Relaxed surfaces of B3Be7 (Im-3m)

Miller indices refer to the conventional cell with roughly a = 6.8 Å. A slab's termination, or an adsorbate's site, needn't be the most stable one. Unless it was free, the lattice is the bulk crystal's, which may come from another functional.

A (211) slab (24 B and 56 Be atoms), relaxed in r2SCAN:
80
Lattice="5.8211 0 0 0 9.5058 0 0 0 24.3964" pbc="T T F"
Be 2.961 7.943 6.626
Be 0.293 4.808 7.303
Be 4.24 6.307 7.259
Be 1.089 1.275 7.524
B 2.512 9.502 7.486
Be 2.134 6.063 7.656
B 0.308 6.577 7.702
Be 1.063 8.341 7.699
Be 4.387 9.502 7.706
B 0.415 3.064 7.871
Be 2.131 3.738 7.9
Be 4.515 3.522 8.341
Be 3.168 1.647 8.396
B 5.197 1.676 8.357
B 5.172 7.83 8.467
B 3.348 4.936 8.735
Be 3.179 7.768 8.659
Be 4.978 6.014 9.12
Be 5.747 0.009 9.388
Be 2.125 9.502 9.436
Be 0.837 2.19 9.52
Be 0.945 7.093 9.523
Be 0.603 4.328 9.664
Be 2.877 3.538 10.043
B 4.433 4.659 10.231
Be 4.449 1.483 10.253
Be 2.941 5.906 10.327
B 2.487 1.665 10.389
Be 4.503 7.956 10.373
B 2.494 7.796 10.508
Be 3.27 0.005 11.216
B 1.363 3.04 11.154
Be 5.233 3.278 11.321
Be 5.364 6.049 11.257
B 1.426 6.521 11.298
B 5.277 9.47 11.367
Be 0.998 1.158 11.525
Be 1.053 8.363 11.625
Be 1.77 4.752 12.019
Be 2.907 2.344 12.113
Be 2.914 7.161 12.284
Be 4.051 4.754 12.378
Be 4.768 1.143 12.771
Be 4.823 8.348 12.871
B 0.544 0.035 13.03
B 4.395 2.985 13.098
Be 0.457 3.457 13.139
Be 0.588 6.228 13.075
B 4.458 6.466 13.242
Be 2.551 9.501 13.18
B 3.327 1.71 13.888
Be 1.318 1.55 14.023
B 3.335 7.841 14.007
Be 2.881 3.6 14.069
Be 1.372 8.023 14.144
B 1.388 4.847 14.165
Be 2.944 5.968 14.353
Be 5.219 5.178 14.732
Be 4.876 2.413 14.873
Be 4.984 7.316 14.876
Be 3.696 0.003 14.96
Be 0.075 9.497 15.009
Be 0.843 3.492 15.277
Be 2.642 1.737 15.737
B 2.473 4.57 15.661
B 0.649 1.676 15.929
B 0.624 7.83 16.039
Be 2.653 7.859 16.001
Be 1.306 5.984 16.055
Be 3.69 5.768 16.497
B 5.406 6.442 16.525
Be 1.434 0.003 16.691
Be 4.758 1.165 16.698
B 5.513 2.928 16.695
Be 3.687 3.443 16.74
B 3.309 0.004 16.91
Be 4.732 8.231 16.872
Be 1.581 3.198 17.137
Be 5.528 4.698 17.094
Be 2.86 1.563 17.77

A (211) slab (24 B and 56 Be atoms), relaxed in r2SCAN with the first 31 atoms held:
80
Lattice="5.8211 0 0 0 9.5058 0 0 0 23.7103" pbc="T T F"
Be 4.851 1.188 10.14
Be 4.851 8.318 10.14
B 0.581 0 10.276
Be 0.619 3.236 10.33
Be 0.619 6.27 10.33
Be 2.56 0 10.447
B 4.462 3.088 10.415
B 4.462 6.418 10.415
B 3.3 1.665 11.237
Be 5.202 4.753 11.205
B 3.3 7.841 11.237
Be 1.321 1.517 11.323
Be 1.321 7.989 11.323
B 1.359 4.753 11.377
Be 2.911 3.565 11.512
Be 2.911 5.941 11.512
Be 0.083 0 12.198
Be 3.798 0 12.198
Be 4.851 2.376 12.198
Be 4.851 7.129 12.198
Be 0.97 3.565 12.884
Be 0.97 5.941 12.884
B 2.521 4.753 13.02
Be 2.56 1.517 13.074
Be 2.56 7.989 13.074
B 0.581 1.665 13.159
Be 4.5 4.753 13.191
B 0.581 7.841 13.159
Be 1.321 0 13.949
B 5.24 3.088 13.981
B 5.24 6.418 13.981
Be 5.734 0 6.264
Be 2.029 0 6.847
Be 0.66 1.769 7.005
Be 0.66 7.737 7.005
Be 4.341 1.217 7.185
Be 4.341 8.289 7.185
Be 3.131 3.547 7.498
B 4.515 4.753 7.528
Be 3.131 5.958 7.498
Be 0.587 4.753 7.622
B 2.486 1.699 7.731
B 2.486 7.807 7.731
B 1.397 3.037 8.331
Be 5.169 3.121 8.338
Be 5.169 6.384 8.338
B 1.397 6.468 8.331
Be 3.297 0 8.532
B 5.364 0 8.655
Be 1.119 1.225 9.006
Be 1.119 8.281 9.006
Be 1.911 4.753 9.317
Be 4.101 4.753 9.411
Be 2.86 2.431 9.525
Be 2.86 7.075 9.525
B 3.292 0 14.155
Be 4.716 1.275 14.184
Be 3.293 3.291 14.168
Be 3.293 6.214 14.168
Be 4.716 8.231 14.184
Be 1.094 2.421 14.866
Be 1.094 7.085 14.866
Be 1.933 4.753 15.05
Be 5.583 4.753 14.963
B 4.415 0 15.568
B 2.526 3.072 16.037
Be 4.56 3.139 16.023
B 2.526 6.434 16.037
Be 4.56 6.367 16.023
Be 3.182 1.251 16.104
Be 3.182 8.255 16.104
Be 5.662 1.146 16.321
Be 5.662 8.36 16.321
B 1.509 1.812 16.629
B 1.509 7.694 16.629
Be 3.333 4.753 16.675
Be 1.582 0 16.941
Be 0.783 3.566 16.865
B 5.203 4.753 16.851
Be 0.783 5.94 16.865

A (111) slab (36 B and 84 Be atoms), relaxed in r2SCAN:
120
Lattice="9.5058 0 0 4.7529 8.2323 0 0 0 24.8964" pbc="T T F"
Be 9.506 1.883 6.737
Be 6.383 7.291 6.737
Be 12.628 7.291 6.737
B 1.618 0.934 7.011
B 7.888 0.934 7.011
B 4.753 6.364 7.011
Be 0 0 7.128
Be 9.506 3.893 7.466
Be 8.124 6.286 7.466
Be 10.888 6.286 7.466
Be 3.26 0.313 7.576
Be 6.246 0.313 7.576
Be 1.901 2.667 7.576
Be 7.605 2.667 7.576
Be 3.394 5.252 7.576
Be 6.112 5.252 7.576
B 7.843 4.528 8.065
B 11.169 4.528 8.065
B 9.506 7.408 8.065
Be 4.753 2.744 8.635
Be 9.506 5.488 8.708
Be 1.187 0.685 8.901
Be 8.319 0.685 8.901
B 4.753 0.789 8.929
B 3.06 3.721 8.929
B 6.446 3.721 8.929
Be 4.753 6.862 8.901
Be 3.028 1.748 9.585
Be 6.477 1.748 9.585
Be 8.289 3.459 9.624
Be 10.723 3.459 9.624
Be 4.753 4.735 9.585
Be 7.14 5.449 9.624
Be 11.872 5.449 9.624
Be 8.357 7.557 9.624
Be 10.655 7.557 9.624
B 9.506 1.99 10.016
B 6.476 7.237 10.016
B 12.535 7.237 10.016
Be 0 0 10.47
Be 9.506 5.488 10.749
Be 4.753 1.165 10.903
Be 3.386 3.533 10.903
Be 6.12 3.533 10.903
B 9.506 3.492 11.119
B 7.777 6.486 11.119
B 11.235 6.486 11.119
Be 8.358 1.996 11.566
Be 10.654 1.996 11.566
Be 5.907 6.24 11.566
Be 13.104 6.24 11.566
Be 7.055 8.229 11.566
Be 11.956 8.229 11.566
B 3.068 1.771 11.765
B 6.438 1.771 11.765
Be 7.907 4.565 11.818
Be 11.104 4.565 11.818
B 4.753 4.69 11.765
Be 9.506 7.334 11.818
Be 4.753 2.744 12.343
Be 0 0 12.553
B 1.685 0.973 13.131
B 7.821 0.973 13.131
Be 9.506 3.642 13.079
B 4.753 6.287 13.131
Be 7.907 6.411 13.079
Be 11.104 6.411 13.079
Be 3.605 0.748 13.331
Be 5.901 0.748 13.331
Be 2.451 2.748 13.331
Be 7.055 2.748 13.331
Be 3.599 4.736 13.331
Be 5.907 4.736 13.331
B 7.777 4.49 13.777
B 11.235 4.49 13.777
B 9.506 7.485 13.777
Be 9.506 1.579 13.993
Be 6.12 7.443 13.993
Be 12.892 7.443 13.993
Be 9.506 5.488 14.147
Be 4.753 2.744 14.426
B 4.753 0.754 14.88
B 3.029 3.739 14.88
B 6.476 3.739 14.88
Be 1.724 0.996 15.312
Be 7.781 0.996 15.312
Be 8.357 3.42 15.272
Be 10.655 3.42 15.272
Be 7.14 5.528 15.272
Be 11.872 5.528 15.272
Be 4.753 6.241 15.312
Be 8.289 7.517 15.272
Be 10.723 7.517 15.272
B 9.506 1.955 15.968
Be 3.566 2.059 15.995
Be 5.939 2.059 15.995
Be 4.753 4.114 15.995
B 6.446 7.255 15.968
B 12.566 7.255 15.968
Be 9.506 5.488 16.188
Be 0 0 16.262
B 9.506 3.568 16.832
B 7.843 6.448 16.832
B 11.169 6.448 16.832
Be 2.852 0.077 17.321
Be 6.654 0.077 17.321
Be 1.493 2.431 17.321
Be 8.013 2.431 17.321
Be 3.394 5.724 17.321
Be 6.112 5.724 17.321
Be 8.124 4.69 17.43
Be 10.888 4.69 17.43
Be 9.506 7.084 17.43
Be 4.753 2.744 17.768
B 3.135 1.81 17.885
B 6.371 1.81 17.885
B 4.753 4.612 17.885
Be 4.753 0.862 18.159
Be 3.123 3.685 18.159
Be 6.383 3.685 18.159

A (321) slab (36 B and 84 Be atoms), relaxed in r2SCAN:
120
Lattice="5.8211 0 0 -1.9404 14.5204 0 0 0 24.1986" pbc="T T F"
Be 1.583 13.359 6.737
B -0.202 13.91 7.011
Be 2.349 4.256 7.055
Be 3.931 12.906 7.121
Be 1.418 2.366 7.3
B 3.245 2.689 7.304
B 4.275 7.361 7.348
Be 4.239 9.201 7.27
Be 2.411 11.462 7.343
Be 0.067 12.118 7.272
Be 2.916 0.847 7.489
Be 0.194 7.987 7.634
Be 2.551 7.795 7.733
B 3.317 5.994 7.807
B 4.312 11.051 7.847
Be 1.416 5.906 7.901
Be 0.244 10.191 8.032
Be 4.796 2.022 8.052
Be 0.412 4.022 8.32
Be -0.649 6.031 8.287
Be 0.882 0.324 8.368
Be 3.912 4.113 8.444
B 0.631 13.764 8.54
Be 2.613 13.817 8.541
B 1.414 8.937 8.689
Be 3.004 10.059 8.914
B 3.318 12.001 9.046
B 0.547 2.169 9.074
Be 2.545 2.487 9.102
Be 1.343 11.966 9.154
Be 4.092 7.567 9.288
B 5.301 0.777 9.633
Be 0.964 7.351 9.6
B 0.606 5.49 9.66
Be 2.61 5.494 9.672
Be 3.301 0.541 9.8
Be -0.902 11.269 9.83
B 2.5 8.515 9.986
Be 1.333 3.761 10.227
Be 1.054 9.773 10.344
Be 3.85 13.418 10.256
Be 4.905 2.535 10.371
B 3.332 3.75 10.412
Be 0.197 13.394 10.429
B -0.549 6.645 10.52
Be 1.122 1.065 10.61
Be 4.946 4.782 10.645
Be 3.858 9.326 10.88
Be 2.713 11.622 10.92
B 0.679 11.559 11.012
Be 3.425 7.054 11.183
Be 4.59 0.245 11.449
Be 0.939 6.086 11.538
B -0.45 10.178 11.455
Be 2.895 2.294 11.581
B 2.569 0.383 11.665
Be -0.228 8.149 11.826
B 4.352 3.516 11.979
Be 2.769 4.672 12.017
Be 0.483 3.535 12.133
Be 1.457 13.06 12.066
Be -0.829 11.923 12.182
B 3.41 13.079 12.22
Be 2.168 8.445 12.373
B 1.312 1.692 12.533
Be -0.955 14.3 12.617
Be 5.112 1.829 12.75
B 2.391 6.417 12.744
Be 1.001 10.509 12.661
Be 4.337 9.54 13.015
B 1.261 5.036 13.187
Be 5.049 4.973 13.279
Be 3.904 7.268 13.319
Be 2.758 1.009 13.588
Be 2.816 11.812 13.554
B 2.49 9.95 13.678
Be 1.743 3.201 13.769
B -1.391 12.844 13.787
Be 2.857 14.06 13.827
Be 3.912 3.177 13.943
Be 0.886 6.822 13.855
Be 0.608 12.834 13.972
B -0.559 8.08 14.212
Be 0.579 1.534 14.398
Be 2.843 5.325 14.368
Be -0.67 11.101 14.526
B 1.334 11.105 14.538
B 4.401 1.297 14.566
Be 0.977 9.243 14.598
Be 3.669 9.028 14.91
Be 0.597 4.629 15.044
Be -0.605 14.108 15.096
B 1.394 14.425 15.124
B 4.443 4.594 15.152
Be 4.757 6.535 15.284
B 0.526 7.658 15.509
B 1.31 2.831 15.658
Be 5.148 2.778 15.658
Be 2.998 1.75 15.83
Be 3.85 12.481 15.755
Be 2.589 10.564 15.912
Be 1.528 12.572 15.878
Be 4.906 0.052 16.147
Be 1.696 6.404 16.167
Be 0.525 10.689 16.298
B 3.449 5.544 16.352
B -1.376 10.601 16.392
Be -0.611 8.8 16.465
Be 1.747 8.607 16.564
Be 0.965 1.227 16.71
Be 1.873 4.477 16.927
Be -0.471 5.133 16.856
Be 3.522 7.394 16.929
B 3.486 9.234 16.851
B -1.304 13.906 16.894
Be 0.523 14.229 16.898
Be 3.831 3.689 17.078
Be -0.409 12.339 17.144
B 2.143 2.685 17.188
Be 0.357 3.235 17.462

A (411) slab (42 B and 98 Be atoms), relaxed in r2SCAN with the first 52 atoms held:
140
Lattice="9.5058 0 0 -4.7529 10.0824 0 0 0 24.5101" pbc="T T F"
Be -2.376 5.041 10.275
Be 2.376 5.041 10.275
B 0 7.506 10.431
B 3.088 0.671 10.512
B 6.418 0.671 10.512
Be -3.236 7.484 10.494
Be 3.236 7.484 10.494
Be 4.753 4.028 10.561
Be 1.188 1.12 10.671
Be 8.318 1.12 10.671
Be 4.753 8.914 10.999
Be 0 5.649 11.135
Be -1.188 3.361 11.463
Be 1.188 3.361 11.463
Be 4.753 0.453 11.572
B 3.088 3.81 11.622
B 6.418 3.81 11.622
Be -1.517 7.079 11.64
Be 1.517 7.079 11.64
B 4.753 7.057 11.702
Be -2.376 9.522 11.859
Be 2.376 9.522 11.859
B 0 1.905 12.016
Be 3.236 1.883 12.078
Be 6.27 1.883 12.078
B -1.665 5.152 12.096
B 1.665 5.152 12.096
Be 0 8.509 12.146
Be 3.565 5.601 12.255
Be 5.941 5.601 12.255
Be 4.753 3.313 12.583
Be 0 0.048 12.719
Be -3.565 7.842 13.047
Be 3.565 7.842 13.047
Be 1.517 1.478 13.224
Be 7.989 1.478 13.224
Be 0 4.934 13.157
B -1.665 8.291 13.206
B 1.665 8.291 13.206
B 4.753 1.456 13.287
Be 2.376 3.921 13.443
Be 7.129 3.921 13.443
B 4.753 6.386 13.6
Be 0 2.908 13.73
Be -1.517 6.364 13.662
Be 1.517 6.364 13.662
B -3.088 9.633 13.68
B 3.088 9.633 13.68
Be 3.565 0 13.839
Be 5.941 0 13.839
Be 0 7.794 14.168
Be 4.753 4.529 14.303
Be 4.809 0.258 6.505
Be 5.818 2.125 6.603
Be 0.02 7.522 6.585
B 6.617 0.538 6.908
B 3.016 0.583 6.923
Be -3.546 9.97 6.922
Be 3.686 10.053 6.983
Be 3.675 2.375 7.089
B 5.012 3.663 7.138
B 1.88 1.659 7.232
Be 6.946 3.649 7.261
B 4.786 8.642 7.334
B 7.632 1.774 7.369
Be -1.762 6.763 7.39
Be 1.805 6.808 7.377
Be -1.199 8.916 7.422
Be 1.252 8.893 7.443
Be 0.018 5.632 7.567
Be 1.642 3.435 7.663
Be 4.779 6.796 7.787
Be 3.563 4.493 7.976
Be 0.183 1.765 8.12
Be -3.154 8.27 8.31
Be 3.215 8.283 8.302
B -1.746 5.025 8.369
B 1.785 5.128 8.36
Be 5.658 4.721 8.455
Be 2.381 0.456 8.739
Be 7.008 0.492 8.735
B 0.001 7.942 8.678
Be -1.313 3.048 8.795
B 3.066 6.303 8.812
B 4.725 3.035 8.855
B 6.501 6.347 8.875
Be 4.794 9.665 8.995
Be 0.265 4.329 9.32
Be -1.135 6.503 9.393
Be 1.222 6.579 9.413
Be 4.738 1.139 9.466
Be -1.234 8.931 9.833
Be 1.241 8.929 9.842
Be 4.758 6.105 9.874
Be 3.106 2.622 9.958
Be 6.338 2.588 9.994
B -3.076 9.414 10.105
B 3.094 9.435 10.072
B 0.024 2.557 10.159
Be 5.695 2.535 14.41
Be 6.248 5.995 14.744
Be 4.753 9.341 14.741
B 7.735 2.704 14.851
Be 3.234 5.901 14.852
B -0.091 5.987 14.859
B 4.769 0.93 15.022
B 1.652 2.72 14.955
Be 1.153 4.639 15.036
Be 2.366 8.29 14.989
Be -2.279 8.359 14.974
Be 1.601 0.634 15.202
B 6.454 3.969 15.341
Be 7.891 0.688 15.38
B 2.991 3.991 15.366
Be 3.296 2.038 15.64
Be -1.228 4.457 15.681
Be -0.141 2.143 15.787
Be 4.757 7.178 15.77
Be -1.243 10.041 16.228
Be 6.542 2.178 16.296
Be 0.869 6.941 16.337
Be 6.017 0.04 16.361
B 0.051 0.38 16.417
Be 4.875 3.569 16.403
B 0.163 5.281 16.545
B -2.92 7.184 16.451
B 2.89 7.076 16.594
Be 6.15 5.32 16.708
Be -3.546 9.063 16.736
B -1.755 8.296 16.796
Be 3.593 9.04 16.778
Be 0.968 3.59 16.866
Be 3.957 5.422 16.903
Be -1.221 6.489 16.939
B 1.83 8.396 16.852
Be 4.707 1.512 17.034
Be 1.546 1.554 16.998
Be 1.99 5.322 17.043
Be 0.007 8.676 17.271
Be 3.029 3.36 17.357

A (110) slab (54 B and 126 Be atoms), relaxed in r2SCAN with the first 66 atoms held:
180
Lattice="5.8211 0 0 0 16.4645 0 0 0 27.6787" pbc="T T F"
Be 2.911 0 11.463
Be 0.97 2.744 11.463
Be 4.851 5.488 11.463
Be 2.911 8.232 11.463
Be 0.97 10.976 11.463
Be 4.851 13.72 11.463
B 1.359 0.961 12.174
B 0.581 4.527 12.174
B 3.3 6.449 12.174
B 2.521 10.015 12.174
B 5.24 11.938 12.174
B 4.462 15.503 12.174
Be 5.202 0.876 12.323
Be 2.56 4.613 12.323
Be 1.321 6.364 12.323
Be 4.5 10.101 12.323
Be 3.262 11.852 12.323
Be 0.619 15.589 12.323
Be 2.911 2.058 12.651
Be 4.851 3.43 12.651
Be 4.851 7.546 12.651
Be 0.97 8.918 12.651
Be 0.97 13.034 12.651
Be 2.911 14.406 12.651
Be 1.857 0 13.839
Be 3.964 0 13.839
Be 0.619 1.751 13.839
B 4.462 1.922 13.839
B 3.3 3.566 13.839
Be 1.321 3.737 13.839
Be 0.083 5.488 13.839
Be 3.798 5.488 13.839
Be 2.56 7.239 13.839
B 0.581 7.411 13.839
B 5.24 9.054 13.839
Be 3.262 9.225 13.839
Be 2.023 10.976 13.839
Be 5.738 10.976 13.839
Be 4.5 12.728 13.839
B 2.521 12.899 13.839
B 1.359 14.542 13.839
Be 5.202 14.713 13.839
Be 2.911 2.058 15.028
Be 4.851 3.43 15.028
Be 4.851 7.546 15.028
Be 0.97 8.918 15.028
Be 0.97 13.034 15.028
Be 2.911 14.406 15.028
Be 5.202 0.876 15.356
Be 2.56 4.613 15.356
Be 1.321 6.364 15.356
Be 4.5 10.101 15.356
Be 3.262 11.852 15.356
Be 0.619 15.589 15.356
B 1.359 0.961 15.504
B 0.581 4.527 15.504
B 3.3 6.449 15.504
B 2.521 10.015 15.504
B 5.24 11.938 15.504
B 4.462 15.503 15.504
Be 2.911 0 16.216
Be 0.97 2.744 16.216
Be 4.851 5.488 16.216
Be 2.911 8.232 16.216
Be 0.97 10.976 16.216
Be 4.851 13.72 16.216
Be 2.925 0.018 7.051
Be 0.984 2.796 7.107
Be 2.91 8.15 7.121
Be 4.879 13.722 7.051
Be 4.778 5.504 7.168
B 2.56 1.81 7.368
Be 4.51 1.863 7.44
B 5.181 3.684 7.379
B 4.525 7.299 7.439
B 1.368 9.059 7.421
Be 5.252 9.063 7.429
B 0.632 12.899 7.401
Be 2.561 12.922 7.435
Be 1.314 14.665 7.418
B 3.288 14.697 7.372
Be 3.251 3.604 7.484
Be 0.632 7.325 7.468
Be 2.691 10.177 8.028
Be 5.142 11.761 8.021
Be 1.16 0.817 8.101
Be 4.703 15.685 8.096
Be 0.73 4.654 8.235
Be 3.316 6.431 8.714
Be 1.376 11.99 8.929
B 2.487 4.732 9.046
Be 0.615 9.918 8.963
B 4.461 10.233 8.987
B 3.348 11.762 8.977
B 5.275 0.801 9.055
Be 3.3 1.037 9.082
Be 5.688 2.727 9.08
Be 2.039 2.785 9.088
Be 4.452 4.499 9.098
B 1.45 6.213 9.088
Be 5.354 6.509 9.089
Be 1.863 8.143 9.098
Be 4.075 8.329 9.074
Be 3.803 13.721 9.061
Be 0.145 13.8 9.071
Be 2.549 15.461 9.068
B 0.568 15.735 9.077
Be 0.93 0.717 10.328
Be 2.965 10.304 10.287
Be 4.832 11.666 10.286
Be 4.882 15.78 10.305
Be 1.214 4.936 10.473
Be 4.525 1.888 10.622
Be 3.269 3.629 10.605
Be 0.624 7.362 10.639
Be 5.236 9.135 10.608
Be 2.563 12.825 10.553
Be 1.336 14.607 10.617
B 0.584 12.758 10.749
B 2.527 1.777 10.772
B 5.285 3.743 10.764
B 4.406 7.237 10.753
B 1.396 9.217 10.765
B 3.314 14.69 10.767
B 2.389 1.692 16.798
B 5.369 3.797 16.797
Be 4.115 2.374 16.873
B 4.423 7.283 16.886
B 1.382 9.217 16.9
B 0.564 12.738 16.907
B 3.37 14.712 16.912
Be 1.344 14.58 17.023
Be 0.58 7.366 17.073
Be 5.232 9.158 17.097
Be 2.543 12.817 17.067
Be 0.814 0.535 17.241
Be 2.975 10.277 17.39
Be 4.822 11.671 17.393
Be 2.927 6.196 17.562
Be 4.144 4.256 18.198
Be 2.182 2.88 18.311
Be 3.352 1.072 18.434
Be 5.646 2.554 18.351
Be 0.496 4.479 18.443
Be 5.131 6.402 18.452
Be 1.884 8.143 18.503
Be 2.412 15.488 18.549
B 5.297 0.709 18.645
Be 4.061 8.239 18.602
Be 3.684 13.642 18.585
Be 0.103 13.797 18.563
B 0.501 15.735 18.608
B 1.288 6.208 18.684
Be 0.656 9.93 18.706
B 4.485 10.207 18.697
B 3.348 11.725 18.69
Be 1.372 12.039 18.746
B 2.375 4.824 18.857
Be 4.446 15.524 18.871
Be 1.13 0.862 19.553
Be 2.766 10.169 19.662
Be 5.122 11.768 19.675
B 5.13 3.825 20.004
Be 3.796 5.505 20.011
Be 4.524 1.962 20.078
Be 3.227 3.563 20.086
Be 0.694 7.445 20.124
B 2.553 1.841 20.168
Be 1.04 3.065 20.194
Be 0.008 5.542 20.228
B 4.612 7.184 20.221
Be 5.243 9.01 20.216
B 1.454 9.067 20.219
Be 1.34 14.659 20.18
B 3.264 14.7 20.192
B 0.603 12.919 20.256
Be 2.542 12.94 20.26
Be 3.05 0.068 20.411
Be 2.953 8.038 20.533
Be 4.874 13.842 20.529
